Relaxed surfaces of Cs2Bi2V2WO12 (C2/c)

Miller indices refer to the conventional cell with roughly a = 14.9 Å, b = 13.4 Å, c = 7.3 Å, beta = 111.0°. A slab's termination, or an adsorbate's site, needn't be the most stable one. Unless it was free, the lattice is the bulk crystal's, which may come from another functional.

A (010) slab (8 Bi, 8 Cs, 48 O, 8 V and 4 W atoms), relaxed in r2SCAN with the first 28 atoms held:
76
Lattice="7.2579 0 0 -1.5895 13.9982 0 0 0 30.0075" pbc="T T F"
O 5.371 2.641 12.749
O 3.926 11.358 12.749
O 0.77 1.069 12.852
O 1.269 12.929 12.852
Bi 0.18 3.258 13.039
Bi 1.86 10.74 13.039
V 3.992 3.394 13.502
V 5.305 10.604 13.502
Cs 5.443 0 14.199
O 4.528 4.72 14.332
O 4.769 9.278 14.332
O 3.411 2.339 14.686
O 5.887 11.659 14.686
Cs -0.795 6.999 15.004
Cs 2.834 6.999 15.004
O -0.218 2.339 15.322
O 2.258 11.659 15.322
O 0.899 4.72 15.675
O 1.14 9.278 15.675
Cs 1.814 0 15.809
V 0.363 3.394 16.506
V 1.676 10.604 16.506
Bi 3.809 3.258 16.969
Bi 5.489 10.74 16.969
O 4.399 1.069 17.155
O 4.898 12.929 17.155
O 1.742 2.641 17.258
O 0.297 11.358 17.258
O 3.086 10.7 8.409
O -0.432 4.669 8.627
Cs 4.785 6.82 8.674
O 5.79 2.198 8.892
O 2.202 8.383 9.515
Cs 3.636 13.522 9.532
V 6.181 3.586 9.677
V 2.942 9.877 9.799
Bi 2.603 3.757 10.244
O 4.688 4.316 10.32
O 2.243 5.881 10.295
Bi -0.642 10.156 10.287
O -0.234 8.043 10.458
O 4.556 9.627 10.461
O 2.75 0.929 10.743
O 0.278 3.267 10.905
O 1.791 10.808 10.853
O -0.859 12.899 10.871
W 1.234 7.156 11.164
W 0.179 13.958 11.819
O 0.418 6.088 12.295
O 2.116 8.214 12.277
O 2.628 3.696 12.359
O -0.569 10.258 12.376
O 6.257 3.696 17.648
O 3.06 10.258 17.631
O 4.047 6.088 17.712
O 5.745 8.214 17.731
W 3.808 13.958 18.188
W 4.863 7.156 18.844
O 3.907 3.267 19.102
O 2.77 12.899 19.136
O 5.42 10.808 19.155
O 6.378 0.929 19.265
O 3.395 8.043 19.55
O 0.927 9.627 19.547
O 1.059 4.316 19.687
O 5.872 5.881 19.713
Bi 2.986 10.156 19.721
Bi 6.232 3.757 19.763
V -0.687 9.877 20.209
V 2.552 3.586 20.331
O 5.831 8.383 20.492
Cs 0.007 13.522 20.476
O 2.161 2.198 21.115
Cs 1.156 6.82 21.333
O 3.197 4.669 21.381
O -0.543 10.7 21.598

A (010) slab (8 Bi, 8 Cs, 48 O, 8 V and 4 W atoms), relaxed in r2SCAN with the first 32 atoms held:
76
Lattice="7.2579 0 0 -1.5895 13.9982 0 0 0 29.6895" pbc="T T F"
O 2.63 3.741 12.371
O 0.048 5.957 12.384
O 1.991 8.041 12.384
O -0.59 10.257 12.371
O 5.371 2.641 12.749
O 3.926 11.358 12.749
O 0.77 1.069 12.852
O 1.269 12.929 12.852
Bi 0.18 3.258 13.039
Bi 1.86 10.74 13.039
V 3.992 3.394 13.502
V 5.305 10.604 13.502
Cs 5.443 0 14.199
O 4.528 4.72 14.332
O 4.769 9.278 14.332
O 3.411 2.339 14.686
O 5.887 11.659 14.686
Cs -0.795 6.999 15.004
Cs 2.834 6.999 15.004
O -0.218 2.339 15.322
O 2.258 11.659 15.322
O 0.899 4.72 15.675
O 1.14 9.278 15.675
Cs 1.814 0 15.809
V 0.363 3.394 16.506
V 1.676 10.604 16.506
Bi 3.809 3.258 16.969
Bi 5.489 10.74 16.969
O 4.399 1.069 17.155
O 4.898 12.929 17.155
O 1.742 2.641 17.258
O 0.297 11.358 17.258
Cs 3.699 0.564 8.185
Cs 5.599 13.434 8.185
O -0.395 4.587 8.493
O 2.434 9.412 8.493
O 6.041 2.003 8.66
O 3.257 11.995 8.66
Cs 4.649 6.999 8.974
V 6.241 3.46 9.499
V 3.057 10.539 9.499
O 4.691 4.08 10.061
O 4.606 9.919 10.061
Bi 2.519 3.732 10.305
Bi -0.48 10.266 10.305
O 2.121 5.935 10.373
O -0.082 8.063 10.373
O 2.759 1.065 10.798
O 0.258 3.241 10.789
O 1.781 10.757 10.789
O -0.72 12.934 10.798
W 1.02 6.999 11.364
W 1.814 0 11.853
O 6.276 3.68 17.599
O 3.912 5.893 17.587
O 5.386 8.105 17.587
O 3.021 10.318 17.599
W 5.443 0 18.224
W 4.649 6.999 18.792
O 3.965 3.254 19.092
O 5.332 10.745 19.092
O 6.422 1.055 19.205
O 2.875 12.943 19.205
O 6.076 5.898 19.341
O 3.221 8.1 19.341
O 1.21 4.387 19.551
O 0.83 9.611 19.551
Bi 6.394 3.852 19.723
Bi 2.903 10.146 19.723
V 2.86 4.216 20.172
V -0.821 9.782 20.172
O 3.623 5.739 20.311
O 5.674 8.259 20.311
Cs 1.02 6.999 21.362
O 2.82 3.565 21.634
O -0.78 10.433 21.634

A (100) slab (8 Bi, 8 Cs, 48 O, 8 V and 4 W atoms), relaxed in r2SCAN with the first 32 atoms held:
76
Lattice="7.2579 0 0 0 13.6275 0 0 0 29.1682" pbc="T T F"
O 0.025 2.151 11.841
O 3.653 11.476 11.841
Cs 2.609 0.805 12.91
W 6.238 3.169 12.91
Cs 0.795 6.814 12.91
Cs 4.424 6.814 12.91
W 2.609 10.459 12.91
Cs 6.238 12.822 12.91
O 5.194 2.151 13.979
O 7.21 4.194 13.952
O 3.581 9.434 13.952
O 1.565 11.476 13.979
O 0.576 0.318 15.249
O 2.73 6.142 15.189
O 6.359 7.485 15.189
O 4.205 13.309 15.249
O 2.537 2.255 15.551
O 6.166 11.373 15.551
Bi 4.603 1.965 16.168
O 4.628 4.181 16.168
O 0.999 9.446 16.168
Bi 0.974 11.663 16.168
V 1.158 1.502 16.304
V 4.787 12.126 16.304
V 3.266 5.312 16.515
V 6.895 8.316 16.515
O 7.053 2.633 16.651
Bi 7.078 4.849 16.651
Bi 3.449 8.779 16.651
O 3.424 10.995 16.651
O 1.887 4.559 17.268
O 5.516 9.068 17.268
O 1.371 6.275 7.796
O 5 7.352 7.796
O 3.353 1.197 8.116
O 6.982 12.43 8.116
Bi 5.485 4.916 8.858
Bi 1.856 8.712 8.858
O 3.358 4.817 9.084
O 6.987 8.81 9.084
V 1.812 5.579 9.207
V 5.441 8.048 9.207
O 5.394 2.736 9.369
O 1.765 10.891 9.369
V 3.996 1.622 9.528
V 0.368 12.005 9.528
Bi 0.673 1.985 9.731
O 0.553 4.434 9.708
O 4.182 9.193 9.708
Bi 4.302 11.642 9.731
O 5.615 6.632 10.24
O 1.986 6.996 10.24
O 4.518 0.176 10.354
O 0.889 13.451 10.354
O 2.655 2.287 10.46
O 6.284 11.341 10.46
O 5.242 4.2 11.931
O 1.613 9.427 11.931
O 3.841 6.489 17.59
O 0.213 7.138 17.59
O 1.644 0.664 17.663
O 5.273 12.963 17.663
O 4.235 2.735 18.632
O 0.606 10.892 18.632
O 6.563 4.597 18.793
O 2.934 9.031 18.793
W 5.326 3.621 19.722
W 1.697 10.007 19.722
Cs 3.541 0.169 19.859
Cs 1.843 5.978 19.921
Cs 5.472 7.65 19.921
Cs 7.169 13.458 19.859
O 6.088 2.409 20.748
O 4.411 4.743 20.721
O 0.782 8.884 20.721
O 2.46 11.218 20.748

A (110) slab (8 Bi, 8 Cs, 48 O, 8 V and 4 W atoms), relaxed in r2SCAN with the first 40 atoms held:
76
Lattice="7.2579 0 0 2.8342 9.768 0 0 0 35.456" pbc="T T F"
Cs 3.629 9.506 12.846
Cs 7.258 9.506 12.846
O 8.257 3.909 13.232
O 6.359 1.839 13.954
Bi 3.449 3.789 14.047
O 8.101 6.932 13.997
V 6.895 3.369 14.284
O 5.516 4.434 14.271
O 2.73 0.903 14.917
O 2.859 5.488 15.441
O 2.786 8.425 15.45
W 9.072 6.963 15.457
O 7.476 3.299 15.868
O 3.847 2.855 16.324
V 3.266 1.274 16.437
Bi 7.078 1.048 16.863
O 8.028 7.02 16.932
O 4.628 0.236 17.005
Cs 5.443 5.315 17.151
O 1.887 1.288 17.501
O 5.371 8.218 17.955
Cs 1.814 4.191 18.305
O 6.488 2.486 18.524
O 9.887 9.27 18.451
Bi 7.438 8.458 18.593
V 3.992 8.232 19.019
O 3.411 6.651 19.132
O 7.04 6.207 19.588
O 4.472 1.081 20.006
W 5.443 2.543 19.999
O 4.399 4.018 20.015
O 4.528 8.603 20.539
O 1.742 5.072 21.185
V 7.621 6.137 21.171
Bi 3.809 5.717 21.409
O 6.415 2.574 21.459
O 8.157 7.667 21.502
O 6.259 5.597 22.224
Cs 0 0 22.61
Cs 3.629 0 22.61
Cs 6.344 3.94 8.424
O 3.81 2.511 8.822
O 2.896 8.483 8.944
Bi 5.086 8.419 9.236
O 8.091 6.407 9.297
O 7.328 9.055 9.561
O 4.147 5.561 9.7
V 8.657 7.963 9.697
O 1.986 0.617 10.112
W 2.778 2.274 10.195
O 1.496 3.535 10.226
V 4.698 5.839 11.208
O 5.096 7.581 11.183
O 8.998 7.769 11.349
O 6.151 4.978 11.364
Bi 8.366 5.416 11.551
O 3.693 2.412 11.696
O 3.456 5.353 12.395
O 3.802 4.153 23.061
O 3.565 7.094 23.76
Bi 6.15 4.09 23.905
O 5.518 1.737 24.107
O 8.365 4.528 24.092
V 2.56 3.667 24.248
O 2.162 1.925 24.273
O 5.762 5.971 25.23
W 4.48 7.232 25.261
O 5.272 8.889 25.344
V 5.859 1.543 25.759
O 3.111 3.945 25.756
O 7.187 0.451 25.894
Bi 2.172 1.087 26.22
O 6.425 3.099 26.159
O 4.362 1.023 26.512
O 3.448 6.995 26.634
Cs 8.172 5.566 27.032

A (31-2) slab (16 Bi, 16 Cs, 96 O, 16 V and 8 W atoms), relaxed in r2SCAN with the first 72 atoms held:
152
Lattice="10.723 0 0 -1.1332 19.5678 0 0 0 30.7803" pbc="T T F"
O 3.343 2.738 12.633
O 5.178 12.949 12.608
O 8.022 7.317 12.693
O 6.149 3.632 12.762
O -0.871 17.642 12.81
Bi 5.134 1.358 12.883
W 1.568 2.777 12.973
O 8.856 4.334 13.088
O 0.549 8.843 13.136
V 4.874 11.4 13.208
O 3.26 8.546 13.457
Cs 2.503 14.294 13.546
V -0.754 16.166 13.546
O 5.4 18.609 13.52
Bi 10.254 5.961 13.647
Cs 9.226 0.208 13.741
Cs 8.659 9.992 13.741
O 5.51 15.677 13.674
O 1.085 4.307 13.807
Bi 7.064 14.023 13.834
V 7.349 3.818 13.935
Cs 4.093 5.69 13.935
O 1.196 1.375 13.961
O 3.335 11.438 14.024
V 1.721 8.584 14.274
O 6.046 11.141 14.346
O 8.462 15.65 14.394
W 5.028 17.207 14.508
Bi 1.462 18.626 14.598
O 7.466 2.342 14.671
O 0.447 16.352 14.719
O 9.297 12.667 14.788
O 3.253 17.246 14.848
O 1.418 7.035 14.873
O 4.014 0.682 15.112
O 6.767 4.96 15.116
O 9.621 5.448 15.665
O 1.651 9.726 15.668
O 4.248 3.373 15.908
O 1.279 12.73 15.932
O 5.958 17.309 15.992
O 8.922 8.066 16.11
O 4.085 13.624 16.062
Bi 3.07 11.35 16.182
W -0.496 12.769 16.273
O 6.793 14.326 16.387
O 9.209 18.835 16.435
V 3.944 1.824 16.507
Cs 1.572 4.718 16.845
V 9.039 6.59 16.846
O 4.47 9.033 16.819
O 1.197 18.538 16.756
Bi 8.191 15.953 16.946
Cs 7.729 0.416 17.04
O 4.58 6.101 16.974
Cs 7.162 10.2 17.04
Bi 6.134 4.447 17.134
O 9.745 14.299 17.106
V 5.286 13.81 17.234
Cs 2.029 15.682 17.235
O 2.405 1.862 17.323
O 9.855 11.367 17.261
O 5.116 1.565 17.645
V -0.342 18.576 17.573
O 7.532 6.074 17.693
W 4.098 7.632 17.807
Bi 0.531 9.05 17.897
O 10.239 6.777 18.018
O 5.402 12.334 17.97
O 8.366 3.091 18.088
O 2.323 7.67 18.148
O -0.646 17.027 18.172
O 1.696 11.809 8.354
O 1.623 5.168 9.21
O 7.778 0.267 9.31
O 7.481 3.037 9.315
O 7.004 13.184 9.423
Cs -0.469 9.994 9.546
O 4.333 12.113 9.509
Cs 10.699 0.3 9.603
W 2.554 12.179 9.811
Cs 4.599 4.22 9.917
O 1.361 7.86 9.907
O 9.711 13.65 10.023
Bi 6.268 11.048 10.069
O 1.026 18.143 10.064
O 3.746 18.141 10.088
V 7.27 1.557 10.168
O 7.516 8.699 10.209
Cs 5.091 15.52 10.33
O 7.593 5.722 10.387
V 1.317 6.222 10.41
O 2.068 13.841 10.418
Bi 0.634 15.512 10.504
V 8.197 13.307 10.634
O 5.618 1.437 10.818
Bi 9.058 3.939 10.814
O 2.142 10.915 10.962
V 2.423 18.088 11.013
W 7.13 7.258 11.184
O -0.15 5.737 11.294
Bi 3.294 8.398 11.335
O 8.009 11.674 11.291
O 5.35 7.257 11.449
O 8.435 1.867 11.45
O 0.636 2.659 11.484
O 2.712 6.292 11.496
O 2.302 16.395 11.576
O 5.146 10.325 11.752
O 7.692 14.49 11.806
O -0.143 15 12.383
O 2.537 19.271 12.404
O 1.995 10.705 18.376
O 4.675 14.976 18.397
O 0.519 0.084 19.028
O 7.563 15.486 18.974
O 2.23 13.581 19.204
O 0.315 3.152 19.331
O 2.953 4.116 19.284
O 5.029 7.749 19.296
O 7.953 8.541 19.33
Bi 2.371 2.011 19.445
O 5.815 4.672 19.486
O 7.246 18.302 19.489
W 9.258 3.15 19.597
V 2.109 11.888 19.767
O 2.39 19.061 19.818
Bi 7.33 6.47 19.966
O 0.047 8.971 19.963
V 7.058 16.669 20.146
Bi 3.898 14.465 20.276
V 4.348 4.186 20.37
O 8.795 4.686 20.394
O 2.463 16.135 20.363
Cs -0.559 14.456 20.451
O 8.873 1.71 20.571
V 9.119 8.851 20.613
O 0.786 11.835 20.692
O 3.506 11.833 20.717
Bi 8.987 18.928 20.711
O 5.544 16.326 20.757
O 4.305 2.548 20.873
Cs 1.066 6.188 20.863
W 1.978 17.797 20.969
Cs 6.134 0.415 21.234
Cs 5.689 10.108 21.177
O 0.199 17.863 21.272
O 8.251 16.792 21.357
O 8.907 7.371 21.465
O 8.61 10.141 21.471
O 4.043 5.24 21.57
O 2.836 18.167 22.426
